Relaxed surfaces of W2Si (Fddd)

Miller indices refer to the conventional cell with roughly a = 4.9 Å, b = 8.5 Å, c = 16.9 Å. A slab's termination, or an adsorbate's site, needn't be the most stable one. Unless it was free, the lattice is the bulk crystal's, which may come from another functional.

A (101) slab (20 Si and 40 W atoms), relaxed in r2SCAN:
60
Lattice="8.4551 0 0 0 8.7568 0 0 0 25.236" pbc="T T F"
Si 1.053 4.139 7.261
Si 7.402 8.517 7.261
W 5.072 3.404 7.806
W 3.383 7.783 7.806
Si 1.143 0.223 8.131
W 7.993 2.163 8.087
W 2.625 2.346 8.082
Si 7.312 4.602 8.131
W 0.462 6.541 8.087
W 5.83 6.725 8.082
W 5.377 0.932 8.375
W 3.078 5.311 8.375
Si 3.152 0.508 9.714
Si 5.303 4.886 9.714
W 0.95 4.13 9.915
W 7.505 8.508 9.915
W 3.841 2.871 10.318
W 6.759 2.877 10.257
W 4.614 7.249 10.318
W 1.696 7.255 10.257
W 1.041 1.539 10.628
W 7.414 5.918 10.628
Si 5.315 0.854 10.871
Si 3.14 5.232 10.871
Si 7.403 1.177 12.046
Si 1.052 5.555 12.046
W 3.174 0.459 12.232
W 5.281 4.837 12.232
W 2.451 3.538 12.618
W 8.061 3.538 12.618
W 0.394 7.916 12.618
W 6.004 7.916 12.618
W 5.281 2.238 13.004
W 3.174 6.617 13.004
Si 1.052 1.521 13.19
Si 7.403 5.899 13.19
Si 3.14 1.844 14.365
Si 5.315 6.222 14.365
W 7.414 1.158 14.608
W 1.041 5.536 14.608
W 3.841 4.205 14.918
W 4.614 8.583 14.918
W 6.759 4.199 14.979
W 1.696 8.577 14.979
W 0.95 2.946 15.321
W 7.505 7.324 15.321
Si 5.303 2.189 15.522
Si 3.152 6.568 15.522
W 3.078 1.765 16.86
W 5.377 6.143 16.86
W 0.462 0.534 17.149
Si 7.312 2.474 17.105
W 7.993 4.913 17.149
Si 1.143 6.852 17.105
W 5.83 0.351 17.154
W 2.625 4.729 17.154
W 5.072 3.671 17.43
W 3.383 8.05 17.43
Si 1.053 2.937 17.975
Si 7.402 7.315 17.975

A (100) slab (20 Si and 40 W atoms), relaxed in r2SCAN:
60
Lattice="8.4551 0 0 4.2275 8.4129 0 0 0 25.6748" pbc="T T F"
Si 3.152 4.231 7.231
Si 11.645 8.388 7.231
W 7.179 5.105 7.574
W 4.684 6.179 7.569
W 10.112 6.441 7.569
W 7.618 7.515 7.574
Si 1.132 0.144 8.227
Si 9.437 4.062 8.227
W 5.387 0.766 8.634
W 5.181 3.441 8.634
W 7.957 2.036 8.684
W 2.612 2.171 8.684
Si 7.4 4.221 9.814
W 3.084 4.983 9.805
W 5.916 6.345 9.813
W 8.881 6.274 9.813
W 11.713 7.636 9.805
Si 7.396 8.398 9.814
W 1.054 0.754 10.968
W 3.846 2.103 11.022
W 6.723 2.103 11.022
W 9.515 3.453 10.968
Si 5.267 4.211 11.013
Si 9.53 8.408 11.013
Si 3.166 4.216 12.244
W 7.393 4.952 12.225
W 7.403 7.667 12.225
Si 11.63 8.404 12.244
W 4.592 6.303 12.25
W 10.205 6.317 12.25
Si 1.053 0.009 13.431
W 5.279 0.746 13.45
W 2.478 2.096 13.424
W 8.091 2.11 13.424
W 5.29 3.46 13.45
Si 9.516 4.197 13.431
Si 3.153 0.004 14.662
Si 7.416 4.202 14.662
W 3.168 4.96 14.706
W 5.96 6.31 14.653
W 8.837 6.309 14.653
W 11.629 7.659 14.706
Si 5.286 0.015 15.861
W 0.97 0.777 15.869
W 3.802 2.139 15.862
W 6.767 2.068 15.862
W 9.599 3.43 15.869
Si 5.283 4.192 15.861
W 7.501 4.972 17.04
W 10.071 6.242 16.991
W 4.726 6.377 16.991
W 7.295 7.647 17.04
Si 3.246 4.351 17.448
Si 11.551 8.269 17.448
W 5.065 0.898 18.101
W 2.57 1.972 18.106
W 7.999 2.234 18.106
W 5.504 3.308 18.101
Si 1.038 0.024 18.444
Si 9.531 4.182 18.444

A (010) slab (12 Si and 24 W atoms), relaxed in r2SCAN:
36
Lattice="4.8599 0 0 2.43 8.4129 0 0 0 26.6409" pbc="T T F"
Si 2.929 0.045 7.742
Si 3.145 4.161 7.742
W 1.822 6.31 7.71
W 0.476 0.703 8.245
W 5.599 3.503 8.245
W 4.252 6.31 8.787
W 3.037 2.103 9.329
Si 1.877 0.023 10.135
Si 4.198 4.183 10.135
W 1.827 4.941 10.136
W 6.678 7.678 10.136
W 0.607 2.103 10.814
W 4.252 6.31 11.553
Si 0.612 0.015 12.261
W 3.04 0.775 12.259
W 3.035 3.432 12.259
Si 5.462 4.191 12.261
W 1.822 6.31 12.931
W 0.607 2.103 13.71
Si 1.827 4.222 14.38
W 4.255 4.981 14.382
W 4.25 7.638 14.382
Si 6.677 8.397 14.38
W 3.037 2.103 15.088
W 1.822 6.31 15.827
W 0.612 0.735 16.505
W 5.463 3.471 16.505
Si 3.092 4.23 16.506
Si 5.413 8.389 16.506
W 4.252 6.31 17.312
W 3.037 2.103 17.854
W 1.691 4.91 18.396
W 6.814 7.709 18.396
W 0.607 2.103 18.931
Si 4.144 4.252 18.899
Si 4.36 8.368 18.899

A (013) slab (20 Si and 40 W atoms), relaxed in r2SCAN:
60
Lattice="4.8599 0 0 0 15.2193 0 0 0 25.2278" pbc="T T F"
Si 4.319 3.067 7.252
Si 0.541 10.676 7.252
W 3.123 7.302 7.811
W 1.737 14.912 7.811
W 1.851 2.477 7.957
W 3.009 10.086 7.957
Si 2.941 4.793 8.148
W 0.514 5.344 8.081
Si 1.919 12.402 8.148
W 4.346 12.953 8.081
W 4.28 0.776 8.364
W 0.58 8.386 8.364
Si 1.84 6.616 9.737
Si 3.019 14.226 9.737
W 4.245 3.222 9.88
W 0.615 10.832 9.88
W 1.837 1.27 10.211
W 3.023 8.879 10.211
W 4.244 6.222 10.329
W 0.616 13.831 10.329
W 1.853 4.273 10.622
W 3.007 11.883 10.622
Si 4.255 0.83 10.858
Si 0.605 8.439 10.858
Si 0.611 2.576 12.037
Si 4.249 10.186 12.037
W 1.819 6.687 12.24
W 3.041 14.296 12.24
W 4.239 4.749 12.551
W 0.621 12.359 12.551
W 3.051 2.157 12.677
W 1.809 9.766 12.677
W 0.611 0.219 12.988
W 4.249 7.828 12.988
Si 1.819 4.329 13.191
Si 3.041 11.939 13.191
Si 3.035 6.076 14.37
Si 1.825 13.686 14.37
W 0.577 2.632 14.606
W 4.283 10.242 14.606
W 3.046 0.684 14.899
W 1.814 8.293 14.899
W 0.593 5.636 15.017
W 4.267 13.246 15.017
W 3.045 3.683 15.347
W 1.815 11.293 15.347
Si 0.589 0.29 15.491
Si 4.27 7.899 15.491
W 3.01 6.13 16.864
W 1.85 13.739 16.864
W 1.916 1.562 17.147
Si 4.349 2.113 17.08
W 2.944 9.172 17.147
Si 0.511 9.723 17.08
W 0.579 4.429 17.271
W 4.281 12.039 17.271
W 0.693 7.213 17.416
W 4.167 14.823 17.416
Si 2.971 3.839 17.976
Si 1.889 11.449 17.976

A (011) slab (12 Si and 24 W atoms), relaxed in r2SCAN:
36
Lattice="4.8599 0 0 0 9.4154 0 0 0 24.8821" pbc="T T F"
Si 0.65 3.42 7.445
Si 1.78 8.127 7.445
W 0.554 0.959 7.651
W 1.876 5.667 7.651
W 3.086 2.574 8.136
W 4.203 7.282 8.136
W 3.02 0.212 9.238
W 4.27 4.92 9.238
Si 1.821 4.182 9.601
Si 0.609 8.89 9.601
W 0.597 2.036 9.924
W 1.833 6.744 9.924
W 3.049 2.642 11.141
W 4.241 7.349 11.141
Si 4.249 0.451 11.502
Si 3.041 5.159 11.502
W 0.611 4.517 11.827
W 1.819 9.225 11.827
W 0.611 2.089 13.055
W 1.819 6.797 13.055
Si 3.041 1.447 13.38
Si 4.249 6.155 13.38
W 3.049 3.964 13.741
W 4.241 8.672 13.741
W 0.597 4.569 14.958
W 1.833 9.277 14.958
Si 1.821 2.424 15.281
Si 0.609 7.131 15.281
W 4.27 1.686 15.644
W 3.02 6.394 15.644
W 3.086 4.032 16.746
W 4.203 8.74 16.746
W 1.876 0.939 17.231
W 0.554 5.647 17.231
Si 0.65 3.186 17.437
Si 1.78 7.894 17.437

A (133) slab (20 Si and 40 W atoms), relaxed in r2SCAN:
60
Lattice="8.427 0 0 -2.1208 9.1734 0 0 0 25.3119" pbc="T T F"
Si 7.28 2.206 7.53
W 3.093 7.821 7.709
Si 1.004 6.398 7.909
Si 5.238 6.435 7.907
W 0.404 8.843 8.1
W 5.787 8.926 8.071
W 3.266 2.905 8.19
Si 1.054 1.692 8.32
W 5.262 1.027 8.543
W 5.755 3.973 8.509
W 0.306 4.052 8.621
W 3.124 5.38 9.056
W -1.089 6.807 9.38
Si 3.095 1.208 9.92
W 4.546 8.005 10.092
W 7.468 1.908 10.18
W 1.726 7.954 10.152
Si 0.972 5.601 10.391
Si 5.299 5.609 10.363
W 1.007 0.031 10.634
W 1.698 3.109 10.697
W 4.547 3.164 10.694
Si 5.263 0.751 11.016
W 7.342 4.389 11.215
W 3.154 5.711 11.789
Si 7.368 0.222 12.116
W 0.294 7.001 12.35
W 3.154 0.965 12.41
W 5.965 6.978 12.394
Si 1.032 4.595 12.651
Si 5.274 4.578 12.661
W 0.341 2.196 12.918
W 3.152 8.208 12.901
W 6.012 2.173 12.962
Si -1.062 8.951 13.195
W 3.153 3.463 13.523
W -1.036 4.785 14.097
Si 1.043 8.422 14.296
W 1.759 6.009 14.618
W 4.608 6.064 14.615
W 5.299 9.142 14.678
Si 1.008 3.564 14.949
Si 5.335 3.572 14.921
W -1.162 7.265 15.132
W 1.76 1.169 15.22
W 4.581 1.219 15.16
Si 3.211 7.965 15.391
W 7.395 2.366 15.932
W 3.182 3.793 16.256
W 6 5.122 16.691
W 0.551 5.201 16.803
W 1.044 8.146 16.769
Si 5.252 7.481 16.992
W 3.04 6.268 17.122
W 0.519 0.247 17.241
W 5.903 0.33 17.212
Si 1.069 2.738 17.405
Si 5.302 2.775 17.403
W 3.213 1.353 17.603
Si -0.974 6.967 17.782

A (012) slab (16 Si and 32 W atoms), relaxed in r2SCAN:
48
Lattice="4.8599 0 0 2.43 11.9275 0 0 0 26.6433" pbc="T T F"
Si 0.545 2.324 7.161
W 3.02 1.678 8.076
W 3.012 11.925 8.057
Si 1.865 3.839 8.488
W 4.302 4.329 8.468
W 1.812 6.337 8.64
Si 4.256 9.651 8.664
W 6.643 8.984 9.328
W 4.301 7.175 9.38
W 0.606 1.78 9.837
W 5.451 11.678 9.781
Si 3.022 11.088 10.329
Si 3.027 5.18 10.395
W 2.999 2.698 10.76
W 5.483 4.675 10.857
W 1.845 7.292 11.288
W 4.263 9.21 11.35
Si 4.259 0.732 11.815
Si 4.27 6.723 11.844
W 1.824 0.198 12.347
W 6.666 10.157 12.311
W 0.619 2.779 12.773
W 3.053 4.754 12.84
Si 3.04 2.249 13.277
Si 5.471 8.21 13.366
W 5.484 5.705 13.803
W 3.049 7.68 13.87
W 4.236 0.302 14.332
W 4.254 10.261 14.297
Si 1.84 3.736 14.799
Si 6.689 9.727 14.829
W 1.832 1.25 15.294
W 4.275 3.167 15.356
W 3.053 5.784 15.787
W 5.43 7.761 15.883
Si 5.457 5.279 16.248
Si 3.022 11.298 16.314
W 3.036 8.679 16.806
W 5.451 10.708 16.862
W 4.213 1.475 17.316
W 1.871 3.284 17.263
Si 1.825 0.808 17.979
W 4.242 4.122 18.004
W 1.872 6.13 18.175
Si 4.295 6.62 18.155
W 5.45 8.781 18.568
W 3.012 10.461 18.587
Si 2.975 8.135 19.482

A (131) slab (20 Si and 40 W atoms), relaxed in r2SCAN:
60
Lattice="8.427 0 0 2.1021 8.5008 0 0 0 26.5857" pbc="T T F"
Si 5.188 0.353 7.741
W 3.056 5.547 7.689
W 5.698 6.906 7.776
W 8.667 6.6 7.861
W 3.278 7.947 7.948
Si 9.412 4.202 8.186
Si 5.253 4.352 8.219
Si 7.353 0.286 8.761
W 3.213 0.836 9.291
W 5.839 2.152 9.423
W 8.813 2.163 9.463
W 3.142 3.542 9.596
W 7.369 4.967 9.644
W 1.719 6.348 9.942
W 4.599 6.337 9.978
W 7.418 7.651 10.167
Si 3.126 8.413 10.332
Si 1.03 4.104 10.847
Si 5.291 4.109 10.846
Si 5.268 8.217 11.513
W 7.346 0.473 11.555
W 1.787 1.824 11.82
W 4.57 1.826 11.76
W 7.378 3.133 11.948
W 3.16 4.594 12.191
W 6.001 5.97 12.437
W 8.746 5.981 12.354
W 3.175 7.269 12.575
Si 7.373 8.078 12.719
Si 1.034 3.743 13.288
Si 5.31 3.709 13.298
Si 9.5 7.875 13.867
W 3.169 0.183 14.011
W 8.77 1.482 14.149
W 6.025 1.471 14.231
W 3.184 2.858 14.395
W 7.393 4.319 14.638
W 1.773 5.626 14.826
W 4.557 5.628 14.766
W 7.425 6.979 15.031
Si 3.178 7.735 15.073
Si 1.053 3.343 15.739
Si 5.314 3.348 15.739
Si 5.319 7.54 16.253
W 9.455 8.301 16.419
W 1.745 1.115 16.608
W 4.625 1.104 16.644
W 7.402 2.485 16.942
W 3.202 3.91 16.99
W 5.958 5.289 17.122
W 8.932 5.299 17.163
W 3.131 6.616 17.295
Si 7.418 7.166 17.825
Si 1.091 3.1 18.367
Si 5.358 3.25 18.399
W 5.168 8.006 18.638
W 6.104 0.852 18.725
W 0.645 0.546 18.81
Si 9.582 7.098 18.845
W 3.288 1.905 18.896
